Relaxed structures from a DFT study of As on Ga's site at the coherent twin boundary on (111) in GaP (F-43m); a rotation twin

They can include metastable forms, forms that only their symmetry keeps from distorting, and reference structures, such as a clean host or a free molecule. Many lattices were held, and may come from another functional. Learned potentials proposed many of the starting structures, and made any amorphous part.

A periodic cell with the fault and a point defect at one site (1 As, 143 Ga and 144 P atoms), relaxed in r2SCAN:
288
Lattice="11.5961 -6.695 0 0 13.3901 0 0 0 37.8991" pbc="T T T"
P 5.801 -3.349 2.355
P 9.667 -3.348 2.357
P 3.87 -0.002 2.357
P 7.734 -0.001 2.356
P 1.936 3.347 2.357
P 5.802 3.346 2.355
P 9.666 3.345 2.357
P 0.003 6.693 2.356
P 3.869 6.694 2.356
P 7.734 6.693 2.357
P 1.937 10.04 2.357
P 0.004 -0.001 2.516
Ga 7.733 -4.464 3.146
Ga 5.803 -1.117 3.148
Ga 9.666 -1.115 3.148
Ga 3.87 2.231 3.147
Ga 7.733 2.229 3.148
Ga 1.937 5.58 3.148
Ga 5.8 5.578 3.148
Ga 0.003 8.924 3.146
Ga 3.87 8.924 3.148
Ga 1.957 -1.129 3.177
Ga 0.003 2.254 3.178
Ga 9.647 5.566 3.177
P 7.736 -4.465 5.513
P 1.949 -1.125 5.537
P 5.804 -1.119 5.515
P 9.668 -1.115 5.515
P 0.004 2.244 5.537
P 3.87 2.23 5.513
P 7.733 2.23 5.515
P 1.936 5.579 5.515
P 5.801 5.576 5.515
P 9.656 5.57 5.537
P 0.004 8.925 5.513
P 3.872 8.925 5.515
Ga 9.667 -5.58 6.306
Ga 3.879 -2.239 6.319
Ga 7.737 -2.233 6.303
Ga 1.938 1.115 6.306
Ga 5.802 1.113 6.303
Ga 9.667 1.116 6.303
Ga 0.004 4.473 6.319
Ga 3.868 4.462 6.303
Ga 7.726 4.457 6.319
Ga 1.938 7.811 6.303
Ga 5.803 7.808 6.303
Ga 0.004 11.155 6.306
P 9.667 -5.58 8.671
P 3.875 -2.236 8.68
P 7.736 -2.233 8.669
P 1.938 1.116 8.671
P 5.802 1.114 8.669
P 9.668 1.116 8.669
P 0.004 4.469 8.68
P 3.869 4.462 8.669
P 7.729 4.459 8.68
P 1.938 7.811 8.669
P 5.803 7.809 8.669
P 0.004 11.156 8.671
Ga 5.807 -3.351 9.468
Ga 9.668 -3.347 9.465
Ga 0.004 -0.001 9.462
Ga 3.87 -0.001 9.465
Ga 7.735 -0.001 9.462
Ga 1.937 3.348 9.465
Ga 5.798 3.344 9.469
Ga 9.667 3.347 9.465
Ga 0.005 6.7 9.468
Ga 3.87 6.694 9.462
Ga 7.734 6.694 9.465
Ga 1.938 10.042 9.465
P 5.805 -3.351 11.844
P 9.668 -3.349 11.842
P 0.005 -0.002 11.84
P 3.87 -0.002 11.842
P 7.736 -0.002 11.841
P 1.938 3.345 11.842
P 5.801 3.344 11.845
P 9.668 3.345 11.842
P 0.005 6.696 11.845
P 3.87 6.693 11.841
P 7.735 6.693 11.842
P 1.938 10.04 11.842
Ga 9.668 -5.581 12.631
Ga 3.871 -2.234 12.631
Ga 7.737 -2.233 12.632
Ga 1.937 1.114 12.631
Ga 5.803 1.112 12.632
Ga 9.667 1.114 12.632
Ga 0.005 4.462 12.631
Ga 3.869 4.462 12.633
Ga 7.735 4.461 12.631
Ga 1.938 7.809 12.632
Ga 5.803 7.808 12.632
Ga 0.005 11.156 12.631
P 9.667 -5.581 14.995
P 3.868 -2.233 14.995
P 7.734 -2.233 14.996
P 1.935 1.114 14.995
P 5.801 1.114 14.996
P 9.666 1.115 14.996
P 0.003 4.462 14.995
P 3.868 4.462 14.996
P 7.733 4.462 14.995
P 1.936 7.81 14.996
P 5.801 7.809 14.996
P 0.003 11.157 14.995
Ga 7.734 -4.465 15.782
Ga 1.936 -1.117 15.782
Ga 5.801 -1.117 15.783
Ga 9.666 -1.117 15.783
Ga 0.003 2.231 15.782
Ga 3.868 2.23 15.782
Ga 7.733 2.23 15.783
Ga 1.935 5.578 15.783
Ga 5.801 5.578 15.783
Ga 9.666 5.578 15.782
Ga 0.003 8.926 15.782
Ga 3.868 8.925 15.783
P 7.731 -4.463 18.148
P 1.933 -1.116 18.148
P 5.798 -1.116 18.148
P 9.664 -1.116 18.148
P 0 2.232 18.148
P 3.865 2.232 18.148
P 7.731 2.232 18.148
P 1.933 5.579 18.148
P 5.798 5.579 18.148
P 9.664 5.579 18.148
P 0 8.927 18.148
P 3.865 8.927 18.149
Ga 5.798 -3.347 18.936
Ga 9.663 -3.348 18.935
Ga 0 0 18.936
Ga 3.865 0 18.936
Ga 7.731 0 18.935
Ga 1.932 3.347 18.936
Ga 5.798 3.348 18.936
Ga 9.663 3.348 18.936
Ga 0 6.695 18.936
Ga 3.865 6.695 18.936
Ga 7.731 6.695 18.935
Ga 1.932 10.043 18.936
P 5.797 -3.347 21.301
P 9.663 -3.347 21.301
P -0.001 0 21.302
P 3.865 0.001 21.302
P 7.73 0.001 21.301
P 1.932 3.348 21.301
P 5.798 3.348 21.301
P 9.663 3.348 21.301
P -0.001 6.695 21.301
P 3.865 6.695 21.301
P 7.73 6.696 21.301
P 1.932 10.043 21.302
Ga 9.663 -5.579 22.089
Ga 3.864 -2.231 22.089
Ga 7.73 -2.231 22.088
Ga 1.932 1.116 22.089
Ga 5.797 1.116 22.089
Ga 9.663 1.116 22.088
Ga -0.001 4.463 22.089
Ga 3.865 4.464 22.089
Ga 7.73 4.464 22.089
Ga 1.932 7.811 22.089
Ga 5.797 7.811 22.088
Ga -0.001 11.159 22.089
P 9.662 -5.578 24.455
P 3.864 -2.231 24.455
P 7.729 -2.231 24.454
P 11.595 -2.231 24.455
P 1.932 1.117 24.455
P 5.797 1.117 24.454
P 9.663 1.117 24.454
P 3.865 4.464 24.454
P 7.73 4.464 24.455
P 11.595 4.464 24.455
P 1.931 7.812 24.454
P 5.797 7.812 24.454
Ga 7.729 -4.463 25.242
Ga 11.595 -4.463 25.243
Ga 1.931 -1.115 25.243
Ga 5.797 -1.114 25.241
Ga 9.661 -1.116 25.24
Ga 3.864 2.232 25.242
Ga 7.73 2.232 25.241
Ga 11.595 2.233 25.243
Ga 1.932 5.58 25.241
Ga 5.797 5.581 25.241
Ga 9.662 5.58 25.243
Ga 3.863 8.927 25.241
P 7.728 -4.462 27.607
P 11.595 -4.463 27.607
P 1.931 -1.115 27.608
P 5.797 -1.113 27.605
P 9.66 -1.116 27.605
P 3.865 2.233 27.607
P 7.731 2.231 27.605
P 11.595 2.231 27.607
P 1.933 5.579 27.605
P 5.796 5.582 27.605
P 9.662 5.58 27.607
P 3.863 8.927 27.605
Ga 11.595 -6.694 28.401
Ga 5.794 -3.345 28.395
Ga 9.662 -3.346 28.399
Ga 3.864 0.001 28.399
Ga 7.729 0.001 28.401
Ga 11.595 -0.003 28.395
Ga 1.931 3.348 28.4
Ga 9.662 3.348 28.4
Ga 5.8 3.35 28.395
Ga 3.864 6.696 28.401
Ga 7.729 6.695 28.399
Ga 1.932 10.043 28.399
P 5.79 -3.343 30.771
P 9.661 -3.347 30.777
P -0.001 0.001 30.78
P 3.865 0.002 30.777
P 7.73 0.001 30.78
P 1.933 3.348 30.777
P 9.663 3.347 30.777
P 5.804 3.352 30.771
P -0.001 6.687 30.771
P 3.864 6.696 30.78
P 7.729 6.697 30.777
P 1.931 10.042 30.777
Ga 7.721 -4.458 31.557
Ga 1.933 -1.116 31.566
Ga 5.796 -1.114 31.569
Ga 9.662 -1.116 31.569
Ga -0.001 2.235 31.566
Ga 3.874 2.237 31.557
Ga 7.731 2.233 31.57
Ga 1.932 5.578 31.57
Ga 5.798 5.581 31.569
Ga 9.661 5.579 31.566
Ga -0.001 8.917 31.556
Ga 3.863 8.928 31.569
P 7.719 -4.457 33.917
P 1.935 -1.118 33.933
P 5.798 -1.115 33.936
P 9.663 -1.117 33.936
P 0 2.234 33.933
P 3.878 2.238 33.918
P 7.732 2.231 33.936
P 1.934 5.578 33.936
P 5.799 5.58 33.936
P 9.662 5.577 33.933
P 0.001 8.912 33.917
P 3.865 8.926 33.936
Ga 9.65 -5.571 34.692
Ga 3.868 -2.233 34.726
Ga 7.731 -2.232 34.725
Ga 1.947 1.123 34.692
Ga 5.799 1.116 34.726
Ga 9.665 1.115 34.726
Ga 0.001 4.465 34.726
Ga 3.867 4.463 34.726
Ga 7.73 4.462 34.726
Ga 1.934 7.81 34.726
Ga 5.798 7.811 34.725
Ga 0.001 11.142 34.692
P 9.557 -5.517 37.043
P 2.045 1.177 37.043
P 0.004 11.029 37.042
P 3.87 -2.234 37.095
P 7.724 -2.223 37.094
P 5.814 1.118 37.094
P 9.663 1.1 37.094
P 0.003 4.463 37.095
P 3.878 4.471 37.094
P 7.733 4.461 37.095
P 1.94 7.795 37.094
P 5.788 7.813 37.094
Ga 5.803 -3.35 37.887
Ga 9.655 -3.322 37.889
As 0.004 -0.002 37.892
Ga 3.897 -0.005 37.889
Ga 7.734 -0.002 37.886
Ga 5.8 3.345 37.887
Ga 9.649 3.323 37.889
Ga 1.946 3.372 37.889
Ga 0.004 6.695 37.887
Ga 3.869 6.693 37.886
Ga 7.705 6.69 37.888
Ga 1.954 10.017 37.888
